Relaxed surfaces of ZnGeTeO6 (P312)

Miller indices refer to the conventional cell with roughly a = 5.1 Å, c = 4.6 Å. A slab's termination, or an adsorbate's site, needn't be the most stable one. Unless it was free, the lattice is the bulk crystal's, which may come from another functional.

A (11-20) slab (6 Ge, 36 O, 6 Te and 6 Zn atoms), relaxed in r2SCAN:
54
Lattice="-9.0319 0 0 -4.516 -8.6275 0 0 0 21.0566" pbc="T T F"
O -6.24 -1.677 6.831
O -1.647 -1.69 6.846
O -10.634 -6.981 6.861
O -6.043 -6.969 6.885
O -10.283 -4.3 7.206
O -5.771 -4.287 7.199
Zn -6.459 -0.051 7.686
Zn -1.815 -0.053 7.676
Ge -6.654 -2.857 8
Ge -2.117 -2.863 8.004
Te -11.163 -5.707 8.073
Te -6.632 -5.698 8.077
O -7.85 -4.272 8.537
O -3.337 -4.276 8.534
O -12.261 -7.036 8.935
O -7.739 -7.019 8.924
O -7.787 -1.606 8.942
O -3.262 -1.623 8.926
O -10.222 -2.851 9.634
O -5.707 -2.839 9.624
O -5.791 -8.615 9.741
O -10.192 -5.812 9.7
O -5.671 -5.801 9.707
O -10.312 -8.615 9.758
Ge -11.295 -7.203 10.54
Ge -6.776 -7.202 10.529
Zn -9.043 -4.267 10.538
Zn -4.519 -4.252 10.528
Te -6.783 -1.478 10.541
Te -2.27 -1.476 10.529
O -12.286 -8.612 11.328
O -7.767 -8.609 11.311
O -7.88 -5.811 11.366
O -3.37 -5.802 11.36
O -7.862 -2.851 11.437
O -3.346 -2.838 11.444
O -10.328 -7.017 12.139
O -5.809 -7.032 12.13
O -5.794 -1.622 12.147
O -1.27 -1.604 12.132
O -10.228 -4.269 12.528
O -5.708 -4.272 12.541
Te -11.439 -5.701 12.989
Te -6.911 -5.707 12.993
Ge -6.935 -2.865 13.068
Ge -2.401 -2.858 13.069
Zn -7.222 -0.058 13.391
Zn -2.588 -0.055 13.387
O -7.8 -4.306 13.861
O -3.272 -4.293 13.871
O -12.024 -6.973 14.18
O -7.438 -6.983 14.205
O -7.402 -1.692 14.228
O -2.82 -1.68 14.239

A (11-20) slab with CO added as an adsorbate (1 C, 6 Ge, 37 O, 6 Te and 6 Zn atoms), relaxed in r2SCAN with the first 18 atoms held:
56
Lattice="-9.0319 0 0 -4.516 -8.6275 0 0 0 21.0566" pbc="T T F"
O -10.614 -6.981 5.605
O -6.102 -6.981 5.604
O -6.209 -1.677 5.578
O -1.696 -1.676 5.579
O -10.258 -4.294 5.949
O -5.739 -4.295 5.95
Zn -6.48 -0.05 6.426
Zn -1.971 -0.05 6.427
Ge -6.621 -2.861 6.744
Ge -2.106 -2.86 6.745
Te -11.136 -5.702 6.816
Te -6.621 -5.703 6.815
O -7.83 -4.273 7.275
O -3.313 -4.272 7.278
O -12.228 -7.039 7.679
O -7.712 -7.04 7.679
O -7.751 -1.601 7.685
O -3.235 -1.599 7.687
O -10.165 -5.818 8.439
O -5.643 -5.814 8.442
O -10.197 -2.834 8.38
O -5.681 -2.843 8.376
O -10.291 -8.62 8.515
O -5.772 -8.624 8.554
Ge -11.265 -7.203 9.278
Ge -6.746 -7.196 9.286
Zn -9.084 -4.255 9.336
Zn -4.513 -4.257 9.3
Te -6.755 -1.482 9.286
Te -2.252 -1.491 9.308
O -7.812 -8.599 10.005
O -12.288 -8.611 10.052
O -7.868 -5.777 10.071
O -3.347 -5.807 10.102
O -3.322 -2.856 10.193
O -7.841 -2.835 10.189
O -10.298 -7.035 10.875
O -5.819 -6.994 10.906
O -5.764 -1.612 10.902
O -1.285 -1.614 10.943
O -10.197 -4.285 11.199
O -5.715 -4.275 11.296
Te -11.387 -5.681 11.709
Te -6.966 -5.71 11.728
Ge -6.903 -2.845 11.81
Ge -2.41 -2.765 11.894
Zn -3.578 -0.023 11.971
Zn -7.583 -0.03 12.079
O -7.757 -4.275 12.655
O -3.155 -4.273 12.67
O -7.813 -6.95 12.798
O -3.345 -1.631 12.82
O -12.078 -6.936 12.875
O -7.52 -1.671 12.917
C -10.044 -2.667 13.723
O -9.752 -2.594 14.803

A (11-20) slab with CO added as an adsorbate (1 C, 6 Ge, 37 O, 6 Te and 6 Zn atoms), relaxed in r2SCAN with the first 18 atoms held:
56
Lattice="-9.0319 0 0 -4.516 -8.6275 0 0 0 21.0566" pbc="T T F"
O -10.614 -6.981 5.605
O -6.102 -6.981 5.604
O -6.209 -1.677 5.578
O -1.696 -1.676 5.579
O -10.258 -4.294 5.949
O -5.739 -4.295 5.95
Zn -6.48 -0.05 6.426
Zn -1.971 -0.05 6.427
Ge -6.621 -2.861 6.744
Ge -2.106 -2.86 6.745
Te -11.136 -5.702 6.816
Te -6.621 -5.703 6.815
O -7.83 -4.273 7.275
O -3.313 -4.272 7.278
O -12.228 -7.039 7.679
O -7.712 -7.04 7.679
O -7.751 -1.601 7.685
O -3.235 -1.599 7.687
O -10.163 -5.815 8.444
O -5.647 -5.81 8.442
O -10.201 -2.842 8.371
O -5.676 -2.844 8.371
O -10.289 -8.612 8.54
O -5.772 -8.613 8.514
Ge -11.273 -7.192 9.302
Ge -6.748 -7.198 9.28
Zn -4.484 -4.269 9.265
Te -6.752 -1.486 9.29
Te -2.234 -1.477 9.286
Zn -9.095 -4.272 9.352
O -12.307 -8.619 10.034
O -7.761 -8.609 10.063
O -7.856 -5.808 10.109
O -3.327 -5.793 10.108
O -7.856 -2.863 10.162
O -3.34 -2.831 10.177
O -10.31 -7.021 10.913
O -5.776 -7.017 10.876
O -5.8 -1.649 10.914
O -1.249 -1.625 10.893
O -10.245 -4.273 11.228
O -5.699 -4.261 11.307
Te -6.883 -5.711 11.728
Te -11.419 -5.739 11.774
Ge -2.4 -2.872 11.796
Ge -6.969 -2.85 11.803
Zn -7.843 -0.089 12.048
Zn -3.002 -0.075 12.094
O -7.779 -4.322 12.626
O -3.21 -4.305 12.659
O -12.331 -6.986 12.79
O -7.553 -6.978 12.896
O -7.622 -1.701 12.904
O -2.935 -1.702 12.94
C -9.949 -5.803 13.806
O -9.627 -5.777 14.878

A (11-20) slab with H2O added as an adsorbate (6 Ge, 2 H, 37 O, 6 Te and 6 Zn atoms), relaxed in r2SCAN with the first 18 atoms held:
57
Lattice="-9.0319 0 0 -4.516 -8.6275 0 0 0 21.0566" pbc="T T F"
O -10.614 -6.981 5.605
O -6.102 -6.981 5.604
O -6.209 -1.677 5.578
O -1.696 -1.676 5.579
O -10.258 -4.294 5.949
O -5.739 -4.295 5.95
Zn -6.48 -0.05 6.426
Zn -1.971 -0.05 6.427
Ge -6.621 -2.861 6.744
Ge -2.106 -2.86 6.745
Te -11.136 -5.702 6.816
Te -6.621 -5.703 6.815
O -7.83 -4.273 7.275
O -3.313 -4.272 7.278
O -12.228 -7.039 7.679
O -7.712 -7.04 7.679
O -7.751 -1.601 7.685
O -3.235 -1.599 7.687
O -10.166 -5.812 8.444
O -5.647 -5.812 8.446
O -10.204 -2.838 8.372
O -5.677 -2.849 8.373
O -10.297 -8.61 8.548
O -5.772 -8.61 8.516
Zn -4.415 -4.287 9.195
Ge -11.287 -7.186 9.321
Ge -6.751 -7.196 9.277
Te -6.754 -1.489 9.292
Te -2.238 -1.474 9.284
Zn -9.137 -4.272 9.388
O -7.803 -0.003 10.035
O -7.769 -8.601 10.05
O -7.851 -5.806 10.113
O -3.321 -5.798 10.124
O -7.864 -2.873 10.162
O -3.363 -2.822 10.157
O -10.312 -7.03 10.917
O -5.783 -7.024 10.891
O -5.817 -1.656 10.928
O -1.278 -1.613 10.904
O -10.28 -4.257 11.202
O -5.724 -4.253 11.388
Te -6.888 -5.721 11.732
Te -11.408 -5.76 11.828
Ge -2.448 -2.891 11.786
Ge -6.995 -2.85 11.805
Zn -7.894 -0.104 12.05
Zn -2.993 -0.101 12.064
O -7.843 -4.348 12.618
O -3.235 -4.313 12.65
O -12.38 -7.008 12.777
O -7.588 -7.002 12.887
O -7.67 -1.722 12.91
O -2.98 -1.714 12.929
H -9.33 -4.992 13.242
H -9.324 -6.507 13.398
O -9.95 -5.748 13.43

A (11-20) slab with H2O added as an adsorbate (6 Ge, 2 H, 37 O, 6 Te and 6 Zn atoms), relaxed in r2SCAN with the first 18 atoms held:
57
Lattice="-9.0319 0 0 -4.516 -8.6275 0 0 0 21.0566" pbc="T T F"
O -10.614 -6.981 5.605
O -6.102 -6.981 5.604
O -6.209 -1.677 5.578
O -1.696 -1.676 5.579
O -10.258 -4.294 5.949
O -5.739 -4.295 5.95
Zn -6.48 -0.05 6.426
Zn -1.971 -0.05 6.427
Ge -6.621 -2.861 6.744
Ge -2.106 -2.86 6.745
Te -11.136 -5.702 6.816
Te -6.621 -5.703 6.815
O -7.83 -4.273 7.275
O -3.313 -4.272 7.278
O -12.228 -7.039 7.679
O -7.712 -7.04 7.679
O -7.751 -1.601 7.685
O -3.235 -1.599 7.687
O -5.636 -5.826 8.442
O -10.179 -2.847 8.369
O -5.685 -2.843 8.365
O -5.779 -8.611 8.536
O -10.172 -5.804 8.452
O -5.765 -0.005 8.475
Ge -11.237 -7.229 9.261
Ge -6.809 -7.196 9.298
Zn -8.97 -4.317 9.346
Te -6.75 -1.483 9.282
Te -2.221 -1.501 9.284
Zn -4.618 -4.261 9.366
O -3.257 -0.008 10.043
O -12.235 -8.613 10.086
O -3.334 -2.912 10.129
O -3.357 -5.935 10.242
O -7.698 -5.837 10.198
O -7.835 -2.836 10.179
H -4.761 -6.816 10.678
O -10.178 -7.059 10.779
O -5.683 -7.125 10.871
O -1.307 -1.682 10.934
O -5.746 -1.605 10.88
O -10.163 -4.285 11.182
O -5.69 -4.276 11.224
Te -11.198 -5.767 11.747
Ge -6.892 -2.92 11.795
Ge -2.486 -2.887 11.775
Te -6.783 -5.764 11.98
Zn -3.421 -0.15 12.063
Zn -7.113 -0.115 12.175
O -3.113 -4.401 12.643
O -7.768 -4.31 12.61
O -7.883 -7.045 12.699
O -3.242 -1.788 12.855
O -11.63 -7.033 13.003
O -7.313 -1.746 12.976
H -4.824 -5.28 13.32
O -5.503 -5.976 13.366

A (11-20) slab (6 Ge, 36 O, 6 Te and 6 Zn atoms), relaxed in r2SCAN with the first 18 atoms held:
54
Lattice="-9.0319 0 0 -4.516 -8.6275 0 0 0 21.0566" pbc="T T F"
O -10.614 -6.981 5.605
O -6.102 -6.981 5.604
O -6.209 -1.677 5.578
O -1.696 -1.676 5.579
O -10.258 -4.294 5.949
O -5.739 -4.295 5.95
Zn -6.48 -0.05 6.426
Zn -1.971 -0.05 6.427
Ge -6.621 -2.861 6.744
Ge -2.106 -2.86 6.745
Te -11.136 -5.702 6.816
Te -6.621 -5.703 6.815
O -7.83 -4.273 7.275
O -3.313 -4.272 7.278
O -12.228 -7.039 7.679
O -7.712 -7.04 7.679
O -7.751 -1.601 7.685
O -3.235 -1.599 7.687
O -10.163 -5.81 8.441
O -5.647 -5.81 8.441
O -10.196 -2.843 8.369
O -5.679 -2.844 8.369
O -10.284 -8.615 8.515
O -5.767 -8.615 8.517
Ge -11.261 -7.201 9.285
Ge -6.745 -7.201 9.286
Zn -9.035 -4.26 9.294
Zn -4.518 -4.26 9.292
Te -6.749 -1.481 9.288
Te -2.233 -1.48 9.289
O -12.268 -8.612 10.069
O -7.752 -8.611 10.071
O -7.86 -5.8 10.097
O -3.344 -5.8 10.096
O -7.84 -2.848 10.178
O -3.324 -2.847 10.179
O -10.301 -7.006 10.883
O -5.784 -7.005 10.884
O -5.763 -1.634 10.892
O -1.246 -1.634 10.894
O -10.208 -4.271 11.277
O -5.692 -4.271 11.277
Te -11.422 -5.705 11.731
Te -6.906 -5.705 11.731
Ge -6.91 -2.857 11.809
Ge -2.393 -2.857 11.81
Zn -7.442 -0.061 12.125
Zn -2.926 -0.061 12.126
O -7.76 -4.297 12.622
O -3.244 -4.298 12.621
O -12.074 -6.967 12.901
O -7.558 -6.966 12.902
O -7.437 -1.695 12.956
O -2.921 -1.696 12.957
